Relaxed structures from a DFT study of the bcc Mo(110) / one sheet of graphene / hcp Ru(0001) junction

They can include metastable forms and reference structures, such as a clean host or a free molecule. Learned potentials proposed many of the starting structures, and made any amorphous part.

The stack (C48Mo85Ru90), relaxed in r2SCAN+rVV10 under constraints:
223
Lattice="9.5806 0 0 2.3952 12.4456 0 0 0 36" pbc="T T F"
Mo 4.79 0 6.5
Mo 2.113 0.732 6.5
Mo 9.017 1.464 6.5
Mo 6.34 2.196 6.5
Mo 3.663 2.928 6.5
Mo 0.986 3.66 6.5
Mo 7.89 4.393 6.5
Mo 5.213 5.125 6.5
Mo 2.536 5.857 6.5
Mo 9.44 6.589 6.5
Mo 6.763 7.321 6.5
Mo 4.086 8.053 6.5
Mo 10.99 8.785 6.5
Mo 8.313 9.517 6.5
Mo 5.636 10.249 6.5
Mo 2.959 10.981 6.5
Mo 9.862 11.713 6.5
Mo 0 0 8.718
Mo 6.904 0.732 8.718
Mo 4.227 1.464 8.718
Mo 1.55 2.196 8.718
Mo 8.453 2.928 8.718
Mo 5.777 3.66 8.718
Mo 3.1 4.393 8.718
Mo 10.003 5.125 8.718
Mo 7.326 5.857 8.718
Mo 4.649 6.589 8.718
Mo 1.972 7.321 8.718
Mo 8.876 8.053 8.718
Mo 6.199 8.785 8.718
Mo 3.522 9.517 8.718
Mo 10.426 10.249 8.718
Mo 7.749 10.981 8.718
Mo 5.072 11.713 8.718
Mo 4.792 0.001 10.947
Mo 2.117 0.732 10.942
Mo 9.013 1.466 10.938
Mo 6.334 2.194 10.941
Mo 3.665 2.926 10.944
Mo 0.979 3.657 10.936
Mo 7.878 4.393 10.941
Mo 5.213 5.123 10.941
Mo 2.534 5.851 10.935
Mo 9.442 6.594 10.934
Mo 6.764 7.324 10.94
Mo 4.096 8.051 10.938
Mo 10.996 8.79 10.934
Mo 8.312 9.522 10.945
Mo 5.644 10.251 10.938
Mo 2.96 10.982 10.936
Mo 9.86 11.717 10.943
Mo 9.576 0.007 13.147
Mo 9.983 5.142 13.145
Mo 1.993 7.309 13.141
Mo 3.557 9.497 13.146
Mo 6.896 0.75 13.175
Mo 4.226 1.455 13.187
Mo 1.558 2.188 13.153
Mo 8.423 2.944 13.154
Mo 5.745 3.664 13.198
Mo 3.094 4.376 13.154
Mo 7.323 5.873 13.154
Mo 4.654 6.573 13.155
Mo 8.882 8.069 13.152
Mo 6.227 8.778 13.189
Mo 10.409 10.27 13.159
Mo 7.756 10.995 13.183
Mo 5.079 11.696 13.151
Mo 11.028 8.773 15.235
Mo 4.787 0.01 15.315
Mo 2.139 0.743 15.341
Mo 8.991 1.462 15.298
Mo 0.957 3.682 15.254
Mo 5.23 5.112 15.284
Mo 2.561 5.859 15.3
Mo 9.402 6.604 15.306
Mo 6.753 7.329 15.284
Mo 2.961 10.976 15.258
Mo 6.316 2.166 15.4
Mo 3.691 2.945 15.438
Mo 7.832 4.393 15.351
Mo 4.153 8.045 15.38
Mo 8.292 9.505 15.424
Mo 5.661 10.283 15.37
Mo 9.822 11.688 15.384
C 11.419 10.113 17.35
C 0.642 2.481 17.376
C 1.886 4.546 17.411
C 10.174 8.043 17.427
C 1.835 8.709 17.443
C 3.078 12.175 17.407
C 9.011 0.415 17.508
C 1.899 1.802 17.502
C 8.992 1.803 17.534
C 7.727 2.493 17.519
C 10.222 3.877 17.461
C 8.975 4.572 17.52
C 1.868 5.947 17.476
C 10.196 6.64 17.496
C 3.077 8.01 17.543
C 4.332 10.077 17.474
C 3.081 10.781 17.477
C 1.909 0.413 17.585
C 10.181 10.805 17.567
C 3.123 3.868 17.688
C 7.744 3.908 17.678
C 8.983 5.972 17.716
C 3.089 6.609 17.676
C 4.302 8.678 17.718
C 8.936 8.731 17.673
C 5.556 10.751 17.711
C 3.104 2.483 17.79
C 8.962 10.12 17.777
C 5.527 12.165 17.794
C 10.21 12.169 17.811
C 6.551 1.804 17.901
C 6.663 0.438 18.278
C 7.89 6.639 18.333
C 5.432 8.022 18.257
C 6.665 4.533 18.393
C 4.155 4.556 18.425
C 4.166 5.955 18.374
C 7.926 8.043 18.449
C 4.184 0.38 18.476
C 4.142 1.822 18.547
C 5.425 2.48 18.451
C 5.423 3.878 18.532
C 6.64 8.714 18.527
C 6.614 10.105 18.457
C 7.914 10.752 18.545
C 6.668 5.949 18.572
C 5.413 6.643 18.55
C 7.867 12.179 18.595
Ru 6.305 0.918 20.528
Ru 6.212 3.751 20.538
Ru 3.683 5.167 20.504
Ru 6.138 9.333 20.547
Ru 1.331 0.986 20.648
Ru 3.75 2.328 20.644
Ru 8.613 2.356 20.643
Ru 1.35 3.734 20.636
Ru 8.588 5.121 20.643
Ru 1.36 6.533 20.641
Ru 6.144 6.517 20.642
Ru 3.695 7.941 20.644
Ru 8.535 7.898 20.594
Ru 10.971 9.264 20.645
Ru 8.521 10.644 20.64
Ru 3.725 10.676 20.638
Ru 10.991 12.027 20.63
Ru 6.128 12.111 20.632
Ru 9.341 0.98 22.648
Ru 6.953 2.347 22.631
Ru 9.349 3.748 22.639
Ru 4.557 3.759 22.647
Ru 2.16 5.125 22.641
Ru 9.354 6.503 22.649
Ru 4.546 9.28 22.65
Ru 9.334 9.265 22.638
Ru 2.167 10.661 22.643
Ru 9.354 12.046 22.647
Ru 4.578 0.991 22.66
Ru 2.156 2.369 22.662
Ru 6.957 5.106 22.661
Ru 4.529 6.517 22.669
Ru 2.156 7.891 22.652
Ru 6.959 7.9 22.667
Ru 6.942 10.672 22.66
Ru 4.548 12.039 22.654
Ru 6.151 9.281 24.746
Ru 1.363 0.979 24.756
Ru 6.157 0.979 24.755
Ru 3.763 2.368 24.752
Ru 8.54 2.363 24.762
Ru 1.362 3.747 24.761
Ru 6.151 3.74 24.757
Ru 3.757 5.125 24.752
Ru 8.542 5.128 24.765
Ru 1.359 6.505 24.763
Ru 6.15 6.508 24.755
Ru 3.758 7.89 24.766
Ru 8.551 7.891 24.761
Ru 10.935 9.275 24.76
Ru 3.758 10.656 24.764
Ru 8.551 10.656 24.762
Ru 6.157 12.047 24.755
Ru 10.938 12.038 24.76
Ru 4.556 0.979 26.855
Ru 9.346 0.979 26.855
Ru 2.161 2.362 26.855
Ru 6.951 2.362 26.855
Ru 4.556 3.745 26.855
Ru 9.346 3.745 26.855
Ru 2.161 5.128 26.855
Ru 6.951 5.128 26.855
Ru 4.556 6.511 26.855
Ru 9.346 6.511 26.855
Ru 2.161 7.893 26.855
Ru 6.951 7.893 26.855
Ru 4.556 9.276 26.855
Ru 9.346 9.276 26.855
Ru 2.161 10.659 26.855
Ru 6.951 10.659 26.855
Ru 4.556 12.042 26.855
Ru 9.346 12.042 26.855
Ru 1.362 0.979 28.952
Ru 6.153 0.979 28.952
Ru 3.758 2.362 28.952
Ru 8.548 2.362 28.952
Ru 1.362 3.745 28.952
Ru 6.153 3.745 28.952
Ru 3.758 5.128 28.952
Ru 8.548 5.128 28.952
Ru 1.362 6.511 28.952
Ru 6.153 6.511 28.952
Ru 3.758 7.893 28.952
Ru 8.548 7.893 28.952
Ru 6.153 9.276 28.952
Ru 10.943 9.276 28.952
Ru 3.758 10.659 28.952
Ru 8.548 10.659 28.952
Ru 6.153 12.042 28.952
Ru 10.943 12.042 28.952

The stack (C48Mo85Ru90), relaxed in r2SCAN+rVV10 under constraints:
223
Lattice="9.5806 0 0 2.3952 12.4456 0 0 0 36" pbc="T T F"
Mo 4.79 0 6.5
Mo 2.113 0.732 6.5
Mo 9.017 1.464 6.5
Mo 6.34 2.196 6.5
Mo 3.663 2.928 6.5
Mo 0.986 3.66 6.5
Mo 7.89 4.393 6.5
Mo 5.213 5.125 6.5
Mo 2.536 5.857 6.5
Mo 9.44 6.589 6.5
Mo 6.763 7.321 6.5
Mo 4.086 8.053 6.5
Mo 10.99 8.785 6.5
Mo 8.313 9.517 6.5
Mo 5.636 10.249 6.5
Mo 2.959 10.981 6.5
Mo 9.862 11.713 6.5
Mo 0 0 8.718
Mo 6.904 0.732 8.718
Mo 4.227 1.464 8.718
Mo 1.55 2.196 8.718
Mo 8.453 2.928 8.718
Mo 5.777 3.66 8.718
Mo 3.1 4.393 8.718
Mo 10.003 5.125 8.718
Mo 7.326 5.857 8.718
Mo 4.649 6.589 8.718
Mo 1.972 7.321 8.718
Mo 8.876 8.053 8.718
Mo 6.199 8.785 8.718
Mo 3.522 9.517 8.718
Mo 10.426 10.249 8.718
Mo 7.749 10.981 8.718
Mo 5.072 11.713 8.718
Mo 4.787 0.001 10.936
Mo 2.112 0.728 10.939
Mo 9.022 1.468 10.941
Mo 6.34 2.199 10.941
Mo 3.671 2.931 10.942
Mo 0.991 3.661 10.937
Mo 7.888 4.392 10.946
Mo 5.213 5.128 10.941
Mo 2.542 5.856 10.942
Mo 9.438 6.588 10.938
Mo 6.759 7.317 10.939
Mo 4.087 8.053 10.94
Mo 10.984 8.783 10.936
Mo 8.302 9.517 10.936
Mo 5.633 10.247 10.94
Mo 2.954 10.979 10.939
Mo 9.864 11.718 10.934
Mo 10.001 5.127 13.149
Mo 1.99 7.317 13.148
Mo 8.854 8.07 13.143
Mo 10.408 10.274 13.146
Mo 0.002 0.002 13.173
Mo 6.902 0.755 13.153
Mo 4.226 1.449 13.164
Mo 1.573 2.172 13.164
Mo 8.461 2.942 13.16
Mo 5.798 3.659 13.195
Mo 3.108 4.373 13.154
Mo 7.324 5.867 13.175
Mo 4.661 6.573 13.184
Mo 6.169 8.787 13.188
Mo 3.518 9.503 13.154
Mo 7.746 11 13.151
Mo 5.072 11.695 13.154
Mo 8.99 1.466 15.33
Mo 6.315 2.204 15.279
Mo 0.99 3.654 15.27
Mo 5.223 5.139 15.335
Mo 2.58 5.864 15.332
Mo 9.435 6.598 15.278
Mo 10.985 8.809 15.254
Mo 8.269 9.505 15.321
Mo 5.66 10.236 15.276
Mo 2.98 10.986 15.309
Mo 9.814 11.729 15.341
Mo 7.19 12.442 15.279
Mo 2.164 0.717 15.371
Mo 3.701 2.951 15.358
Mo 7.851 4.378 15.4
Mo 6.748 7.284 15.397
Mo 4.134 8.071 15.435
C 1.185 4.848 17.39
C 9.501 5.524 17.443
C 10.721 7.599 17.377
C 2.391 9.666 17.417
C 1.211 0.68 17.535
C 9.549 1.381 17.531
C 2.449 2.753 17.503
C 9.538 2.78 17.455
C 1.199 3.455 17.48
C 2.398 6.925 17.505
C 9.487 6.916 17.503
C 8.228 7.613 17.467
C 10.726 8.993 17.455
C 9.482 9.694 17.462
C 2.381 11.066 17.496
C 10.717 11.766 17.536
C 2.407 5.535 17.583
C 8.244 9.031 17.61
C 8.322 0.718 17.686
C 2.426 1.355 17.734
C 3.672 3.431 17.717
C 8.305 3.459 17.741
C 8.296 4.841 17.746
C 3.629 8.991 17.695
C 9.504 11.09 17.704
C 3.608 11.725 17.676
C 3.64 4.847 17.769
C 3.603 7.609 17.789
C 7.057 6.928 17.88
C 8.368 11.755 18.202
C 3.549 0.7 18.278
C 7.227 1.361 18.341
C 7.178 5.568 18.274
C 7.177 9.65 18.348
C 7.234 2.785 18.405
C 4.691 5.515 18.448
C 5.933 7.602 18.426
C 4.673 9.674 18.422
C 4.681 11.072 18.376
C 6.012 0.682 18.514
C 4.758 1.391 18.535
C 4.737 2.785 18.451
C 4.653 6.949 18.529
C 5.942 8.997 18.527
C 7.17 11.064 18.49
C 5.998 3.459 18.611
C 5.975 4.878 18.582
C 5.926 11.761 18.55
Ru 6.88 0.581 20.549
Ru 6.951 6.048 20.525
Ru 6.866 8.894 20.515
Ru 4.321 10.292 20.511
Ru 2.005 0.624 20.647
Ru 4.355 2.013 20.568
Ru 6.907 3.31 20.583
Ru 4.371 4.8 20.631
Ru 9.259 7.48 20.636
Ru 1.999 8.86 20.646
Ru 9.261 10.22 20.649
Ru 6.812 11.626 20.625
Ru 9.247 1.949 20.667
Ru 2.005 3.365 20.657
Ru 9.26 4.721 20.652
Ru 1.999 6.108 20.656
Ru 4.392 7.447 20.651
Ru 11.595 11.631 20.65
Ru 7.608 4.727 22.637
Ru 7.603 7.48 22.618
Ru 5.217 8.882 22.649
Ru 10.005 8.864 22.645
Ru 7.611 10.231 22.648
Ru 2.814 10.253 22.647
Ru 10.003 11.638 22.644
Ru 0.432 0.562 22.655
Ru 5.223 0.583 22.66
Ru 7.604 1.939 22.651
Ru 2.811 1.96 22.666
Ru 5.208 3.346 22.661
Ru 10.013 3.345 22.657
Ru 2.819 4.721 22.665
Ru 5.238 6.11 22.662
Ru 9.998 6.108 22.65
Ru 2.814 7.494 22.668
Ru 5.199 11.642 22.669
Ru 4.414 10.25 24.75
Ru 2.021 0.566 24.768
Ru 6.807 0.569 24.766
Ru 4.417 1.958 24.757
Ru 9.198 1.952 24.763
Ru 2.021 3.337 24.769
Ru 6.812 3.338 24.761
Ru 4.424 4.724 24.76
Ru 9.194 4.72 24.764
Ru 2.02 6.105 24.761
Ru 6.814 6.108 24.758
Ru 4.422 7.491 24.753
Ru 9.192 7.488 24.763
Ru 2.018 8.873 24.765
Ru 6.809 8.867 24.758
Ru 9.196 10.252 24.765
Ru 6.811 11.634 24.756
Ru 11.593 11.631 24.768
Ru 0.423 0.573 26.857
Ru 5.213 0.573 26.857
Ru 2.818 1.956 26.857
Ru 7.608 1.956 26.857
Ru 5.213 3.339 26.857
Ru 10.003 3.339 26.857
Ru 2.818 4.721 26.857
Ru 7.608 4.721 26.857
Ru 5.213 6.104 26.857
Ru 10.003 6.104 26.857
Ru 2.818 7.487 26.857
Ru 7.608 7.487 26.857
Ru 5.213 8.87 26.857
Ru 10.003 8.87 26.857
Ru 2.818 10.253 26.857
Ru 7.608 10.253 26.857
Ru 5.213 11.636 26.857
Ru 10.003 11.636 26.857
Ru 2.019 0.573 28.953
Ru 6.81 0.573 28.953
Ru 4.415 1.956 28.953
Ru 9.205 1.956 28.953
Ru 2.019 3.339 28.953
Ru 6.81 3.339 28.953
Ru 4.415 4.721 28.953
Ru 9.205 4.721 28.953
Ru 2.019 6.104 28.953
Ru 6.81 6.104 28.953
Ru 4.415 7.487 28.953
Ru 9.205 7.487 28.953
Ru 2.019 8.87 28.953
Ru 6.81 8.87 28.953
Ru 4.415 10.253 28.953
Ru 9.205 10.253 28.953
Ru 6.81 11.636 28.953
Ru 11.6 11.636 28.953

The stack (C48Mo85Ru90), relaxed in r2SCAN+rVV10 under constraints:
223
Lattice="9.5806 0 0 2.3952 12.4456 0 0 0 36" pbc="T T F"
Mo 4.79 0 6.5
Mo 2.113 0.732 6.5
Mo 9.017 1.464 6.5
Mo 6.34 2.196 6.5
Mo 3.663 2.928 6.5
Mo 0.986 3.66 6.5
Mo 7.89 4.393 6.5
Mo 5.213 5.125 6.5
Mo 2.536 5.857 6.5
Mo 9.44 6.589 6.5
Mo 6.763 7.321 6.5
Mo 4.086 8.053 6.5
Mo 10.99 8.785 6.5
Mo 8.313 9.517 6.5
Mo 5.636 10.249 6.5
Mo 2.959 10.981 6.5
Mo 9.862 11.713 6.5
Mo 0 0 8.718
Mo 6.904 0.732 8.718
Mo 4.227 1.464 8.718
Mo 1.55 2.196 8.718
Mo 8.453 2.928 8.718
Mo 5.777 3.66 8.718
Mo 3.1 4.393 8.718
Mo 10.003 5.125 8.718
Mo 7.326 5.857 8.718
Mo 4.649 6.589 8.718
Mo 1.972 7.321 8.718
Mo 8.876 8.053 8.718
Mo 6.199 8.785 8.718
Mo 3.522 9.517 8.718
Mo 10.426 10.249 8.718
Mo 7.749 10.981 8.718
Mo 5.072 11.713 8.718
Mo 2.111 0.726 10.935
Mo 9.02 1.468 10.934
Mo 6.342 2.198 10.94
Mo 3.674 2.926 10.938
Mo 0.993 3.665 10.934
Mo 7.889 4.397 10.945
Mo 5.221 5.126 10.938
Mo 2.538 5.857 10.936
Mo 9.437 6.592 10.943
Mo 6.765 7.321 10.947
Mo 4.09 8.052 10.942
Mo 10.986 8.786 10.938
Mo 8.307 9.514 10.942
Mo 5.638 10.247 10.944
Mo 2.952 10.977 10.936
Mo 9.851 11.713 10.941
Mo 7.186 12.443 10.941
Mo 9.561 0.016 13.145
Mo 1.571 2.184 13.141
Mo 3.135 4.372 13.147
Mo 1.968 7.327 13.147
Mo 6.901 0.747 13.153
Mo 4.232 1.447 13.155
Mo 8.459 2.943 13.152
Mo 5.805 3.652 13.189
Mo 9.987 5.145 13.159
Mo 7.334 5.869 13.183
Mo 4.657 6.57 13.151
Mo 8.869 8.069 13.175
Mo 6.199 8.776 13.187
Mo 3.53 9.508 13.153
Mo 10.395 10.263 13.154
Mo 7.717 10.984 13.198
Mo 5.067 11.696 13.153
Mo 1.025 3.649 15.235
Mo 2.138 0.735 15.301
Mo 8.98 1.48 15.304
Mo 6.331 2.203 15.285
Mo 2.539 5.852 15.258
Mo 6.76 7.33 15.315
Mo 4.111 8.064 15.341
Mo 10.964 8.782 15.298
Mo 2.93 11.004 15.254
Mo 9.804 11.714 15.35
Mo 7.203 12.432 15.283
Mo 3.73 2.92 15.381
Mo 7.87 4.379 15.424
Mo 5.237 5.158 15.369
Mo 9.399 6.563 15.385
Mo 8.288 9.485 15.402
Mo 5.663 10.265 15.437
C 9.753 2.926 17.428
C 1.413 3.591 17.444
C 1.416 4.995 17.35
C 2.657 7.057 17.407
C 2.615 9.809 17.377
C 3.859 11.874 17.411
C 1.446 0.829 17.476
C 9.774 1.523 17.496
C 2.656 2.892 17.543
C 3.91 4.959 17.476
C 2.659 5.663 17.477
C 10.985 7.743 17.509
C 3.872 9.131 17.501
C 10.965 9.131 17.534
C 9.701 9.821 17.516
C 2.614 11.205 17.46
C 10.948 11.9 17.518
C 9.76 5.688 17.569
C 3.883 7.741 17.585
C 8.562 0.855 17.713
C 2.667 1.491 17.675
C 3.88 3.561 17.718
C 8.514 3.613 17.671
C 5.135 5.633 17.712
C 5.096 11.196 17.688
C 9.717 11.236 17.675
C 8.541 5.003 17.777
C 5.106 7.048 17.795
C 9.79 7.052 17.814
C 5.077 9.812 17.789
C 8.523 9.132 17.893
C 7.467 1.521 18.327
C 5.01 2.905 18.257
C 8.637 7.766 18.277
C 3.743 0.837 18.375
C 7.504 2.925 18.446
C 7.398 9.808 18.446
C 6.128 11.884 18.426
C 8.638 11.861 18.388
C 6.218 3.596 18.526
C 6.193 4.988 18.457
C 7.493 5.635 18.546
C 6.159 7.708 18.476
C 6.116 9.15 18.545
C 7.397 11.206 18.528
C 6.246 0.832 18.569
C 4.991 1.525 18.551
C 7.446 7.062 18.593
Ru 3.263 0.044 20.504
Ru 5.718 4.211 20.547
Ru 8.278 8.24 20.53
Ru 8.186 11.074 20.535
Ru 0.938 1.409 20.641
Ru 5.725 1.394 20.641
Ru 3.275 2.819 20.644
Ru 8.114 2.776 20.593
Ru 0.97 4.14 20.644
Ru 8.1 5.522 20.641
Ru 3.304 5.553 20.637
Ru 10.571 6.904 20.629
Ru 5.708 6.989 20.631
Ru 3.305 8.309 20.648
Ru 5.726 9.651 20.644
Ru 10.587 9.679 20.643
Ru 3.324 11.057 20.636
Ru 10.564 12.442 20.644
Ru 1.74 0.003 22.641
Ru 8.934 1.381 22.648
Ru 8.914 4.142 22.637
Ru 4.126 4.158 22.649
Ru 1.747 5.539 22.643
Ru 8.935 6.923 22.647
Ru 1.736 8.304 22.648
Ru 8.928 9.671 22.63
Ru 6.533 11.083 22.646
Ru 11.324 11.071 22.639
Ru 4.11 1.395 22.668
Ru 1.736 2.769 22.651
Ru 6.539 2.778 22.666
Ru 6.522 5.55 22.66
Ru 4.128 6.917 22.653
Ru 6.553 8.315 22.66
Ru 4.132 9.692 22.662
Ru 8.932 12.429 22.66
Ru 5.731 4.158 24.746
Ru 3.337 0.003 24.751
Ru 8.123 0.006 24.764
Ru 0.939 1.383 24.763
Ru 5.73 1.386 24.755
Ru 3.339 2.768 24.765
Ru 8.131 2.769 24.761
Ru 0.935 4.153 24.759
Ru 3.338 5.534 24.764
Ru 8.131 5.534 24.761
Ru 5.737 6.925 24.754
Ru 10.519 6.915 24.759
Ru 3.339 8.302 24.756
Ru 8.132 8.302 24.754
Ru 5.739 9.691 24.752
Ru 10.515 9.686 24.761
Ru 3.337 11.07 24.76
Ru 8.127 11.063 24.757
Ru 1.741 0.006 26.854
Ru 6.532 0.006 26.854
Ru 4.136 1.388 26.854
Ru 8.927 1.388 26.854
Ru 1.741 2.771 26.854
Ru 6.532 2.771 26.854
Ru 4.136 4.154 26.854
Ru 8.927 4.154 26.854
Ru 1.741 5.537 26.854
Ru 6.532 5.537 26.854
Ru 4.136 6.92 26.854
Ru 8.927 6.92 26.854
Ru 1.741 8.303 26.854
Ru 6.532 8.303 26.854
Ru 4.136 9.685 26.854
Ru 8.927 9.685 26.854
Ru 6.532 11.068 26.854
Ru 11.322 11.068 26.854
Ru 3.338 0.006 28.951
Ru 8.128 0.006 28.951
Ru 0.943 1.388 28.951
Ru 5.733 1.388 28.951
Ru 3.338 2.771 28.951
Ru 8.128 2.771 28.951
Ru 0.943 4.154 28.951
Ru 5.733 4.154 28.951
Ru 3.338 5.537 28.951
Ru 8.128 5.537 28.951
Ru 5.733 6.92 28.951
Ru 10.524 6.92 28.951
Ru 3.338 8.303 28.951
Ru 8.128 8.303 28.951
Ru 5.733 9.685 28.951
Ru 10.524 9.685 28.951
Ru 3.338 11.068 28.951
Ru 8.128 11.068 28.951

The stack (C48Mo85Ru89), relaxed in r2SCAN+rVV10 under constraints:
222
Lattice="9.5806 0 0 2.3952 12.4456 0 0 0 36" pbc="T T F"
Mo 4.79 0 6.5
Mo 2.113 0.732 6.5
Mo 9.017 1.464 6.5
Mo 6.34 2.196 6.5
Mo 3.663 2.928 6.5
Mo 0.986 3.66 6.5
Mo 7.89 4.393 6.5
Mo 5.213 5.125 6.5
Mo 2.536 5.857 6.5
Mo 9.44 6.589 6.5
Mo 6.763 7.321 6.5
Mo 4.086 8.053 6.5
Mo 10.99 8.785 6.5
Mo 8.313 9.517 6.5
Mo 5.636 10.249 6.5
Mo 2.959 10.981 6.5
Mo 9.862 11.713 6.5
Mo 0 0 8.718
Mo 6.904 0.732 8.718
Mo 4.227 1.464 8.718
Mo 1.55 2.196 8.718
Mo 8.453 2.928 8.718
Mo 5.777 3.66 8.718
Mo 3.1 4.393 8.718
Mo 10.003 5.125 8.718
Mo 7.326 5.857 8.718
Mo 4.649 6.589 8.718
Mo 1.972 7.321 8.718
Mo 8.876 8.053 8.718
Mo 6.199 8.785 8.718
Mo 3.522 9.517 8.718
Mo 10.426 10.249 8.718
Mo 7.749 10.981 8.718
Mo 5.072 11.713 8.718
Mo 4.79 0 10.946
Mo 2.117 0.734 10.94
Mo 9.022 1.462 10.941
Mo 6.343 2.191 10.944
Mo 3.669 2.926 10.939
Mo 0.986 3.658 10.938
Mo 7.891 4.39 10.94
Mo 5.216 5.118 10.935
Mo 2.526 5.851 10.937
Mo 9.433 6.588 10.938
Mo 6.765 7.318 10.933
Mo 4.084 8.052 10.93
Mo 10.982 8.784 10.946
Mo 8.318 9.517 10.945
Mo 5.638 10.251 10.933
Mo 2.958 10.984 10.944
Mo 9.869 11.712 10.946
Mo 4.642 6.594 13.126
Mo 1.961 7.315 13.137
Mo 6.217 8.787 13.136
Mo 3.498 9.546 13.14
Mo 9.578 0.024 13.176
Mo 6.902 0.723 13.159
Mo 4.232 1.468 13.18
Mo 1.567 2.212 13.168
Mo 8.447 2.92 13.173
Mo 5.783 3.664 13.173
Mo 3.113 4.386 13.161
Mo 9.99 5.112 13.182
Mo 7.33 5.837 13.166
Mo 8.88 8.033 13.159
Mo 10.427 10.257 13.183
Mo 7.765 10.968 13.163
Mo 5.056 11.73 13.169
Mo 4.056 8.038 15.214
Mo 5.634 10.231 15.229
Mo 4.818 0.021 15.293
Mo 9.033 1.496 15.263
Mo 6.376 2.231 15.343
Mo 0.999 3.612 15.274
Mo 5.201 5.181 15.305
Mo 2.492 5.775 15.315
Mo 9.47 6.528 15.321
Mo 6.814 7.374 15.307
Mo 10.982 8.689 15.326
Mo 2.105 0.686 15.407
Mo 3.63 2.917 15.389
Mo 7.914 4.389 15.432
Mo 8.387 9.52 15.45
Mo 9.86 11.775 15.372
Mo 2.912 10.996 15.459
C 2.642 8.447 17.348
C 5.102 1.572 17.43
C 3.875 6.332 17.376
C 6.351 6.345 17.43
C 3.878 7.748 17.415
C 5.089 8.441 17.448
C 6.246 11.957 17.449
C 6.413 3.596 17.457
C 5.127 4.266 17.462
C 6.325 7.744 17.467
C 9.863 9.798 17.493
C 2.665 9.857 17.528
C 5.077 9.854 17.498
C 6.261 10.548 17.503
C 8.687 10.543 17.546
C 3.862 10.564 17.536
C 11.064 10.622 17.485
C 8.734 11.952 17.524
C 2.633 0.24 17.618
C 5.079 0.174 17.567
C 6.381 2.202 17.603
C 5.12 5.657 17.561
C 11.004 7.754 17.595
C 7.547 8.443 17.572
C 7.481 9.856 17.617
C 2.665 5.645 17.663
C 7.594 5.686 17.707
C 3.81 11.982 17.656
C 3.88 2.248 17.751
C 3.912 3.611 17.803
C 1.461 6.354 17.764
C 7.581 4.292 17.922
C 7.45 0.122 18.196
C 2.744 1.523 18.241
C 9.927 8.516 18.203
C 7.454 1.537 18.3
C 2.772 4.346 18.27
C 8.654 6.421 18.311
C 8.655 7.824 18.258
C 11.043 11.834 18.295
C 0.316 0.102 18.403
C 9.929 5.745 18.419
C 8.659 3.653 18.65
C 1.588 2.204 18.729
C 8.652 2.215 18.707
C 1.597 3.649 18.717
C 9.924 4.36 18.741
C 0.324 1.49 18.758
Ru 7.507 4.359 20.422
Ru 7.752 7.164 20.361
Ru 10.086 8.545 20.426
Ru 10.057 11.345 20.373
Ru 0.516 0.148 20.523
Ru 5.212 0.228 20.494
Ru 2.874 1.534 20.462
Ru 7.494 1.636 20.476
Ru 5.224 3.002 20.517
Ru 2.878 4.417 20.462
Ru 5.233 5.734 20.465
Ru 10.089 5.782 20.53
Ru 2.896 7.15 20.493
Ru 5.233 8.532 20.479
Ru 2.904 9.901 20.482
Ru 7.625 9.921 20.464
Ru 5.266 11.246 20.512
Ru 2.077 0.229 22.517
Ru 6.835 0.206 22.501
Ru 4.462 1.609 22.521
Ru 9.255 1.663 22.527
Ru 2.019 2.989 22.526
Ru 6.846 3.019 22.493
Ru 9.235 4.322 22.515
Ru 4.466 4.382 22.509
Ru 2.083 5.755 22.512
Ru 6.852 5.796 22.481
Ru 4.472 7.138 22.489
Ru 9.226 7.175 22.495
Ru 2.069 8.529 22.478
Ru 6.858 8.516 22.475
Ru 4.459 9.899 22.503
Ru 9.258 9.922 22.464
Ru 6.857 11.277 22.49
Ru 11.614 11.254 22.507
Ru 0.457 0.231 24.596
Ru 5.255 0.226 24.609
Ru 2.859 1.621 24.608
Ru 7.653 1.614 24.604
Ru 5.259 2.997 24.614
Ru 10.046 2.998 24.6
Ru 2.861 4.369 24.605
Ru 7.654 4.388 24.605
Ru 5.264 5.761 24.611
Ru 10.04 5.759 24.589
Ru 2.858 7.146 24.601
Ru 7.659 7.145 24.606
Ru 5.264 8.525 24.61
Ru 10.05 8.531 24.596
Ru 2.858 9.905 24.605
Ru 7.661 9.904 24.603
Ru 5.26 11.289 24.606
Ru 10.04 11.29 24.606
Ru 2.061 0.229 26.701
Ru 6.852 0.229 26.701
Ru 4.456 1.612 26.701
Ru 9.247 1.612 26.701
Ru 2.061 2.995 26.701
Ru 6.852 2.995 26.701
Ru 4.456 4.378 26.701
Ru 9.247 4.378 26.701
Ru 2.061 5.761 26.701
Ru 6.852 5.761 26.701
Ru 4.456 7.143 26.701
Ru 9.247 7.143 26.701
Ru 2.061 8.526 26.701
Ru 6.852 8.526 26.701
Ru 4.456 9.909 26.701
Ru 9.247 9.909 26.701
Ru 6.852 11.292 26.701
Ru 11.642 11.292 26.701
Ru 0.465 0.229 28.798
Ru 5.255 0.229 28.798
Ru 2.86 1.612 28.798
Ru 7.65 1.612 28.798
Ru 5.255 2.995 28.798
Ru 10.045 2.995 28.798
Ru 2.86 4.378 28.798
Ru 7.65 4.378 28.798
Ru 5.255 5.761 28.798
Ru 10.045 5.761 28.798
Ru 2.86 7.143 28.798
Ru 7.65 7.143 28.798
Ru 5.255 8.526 28.798
Ru 10.045 8.526 28.798
Ru 2.86 9.909 28.798
Ru 7.65 9.909 28.798
Ru 5.255 11.292 28.798
Ru 10.045 11.292 28.798
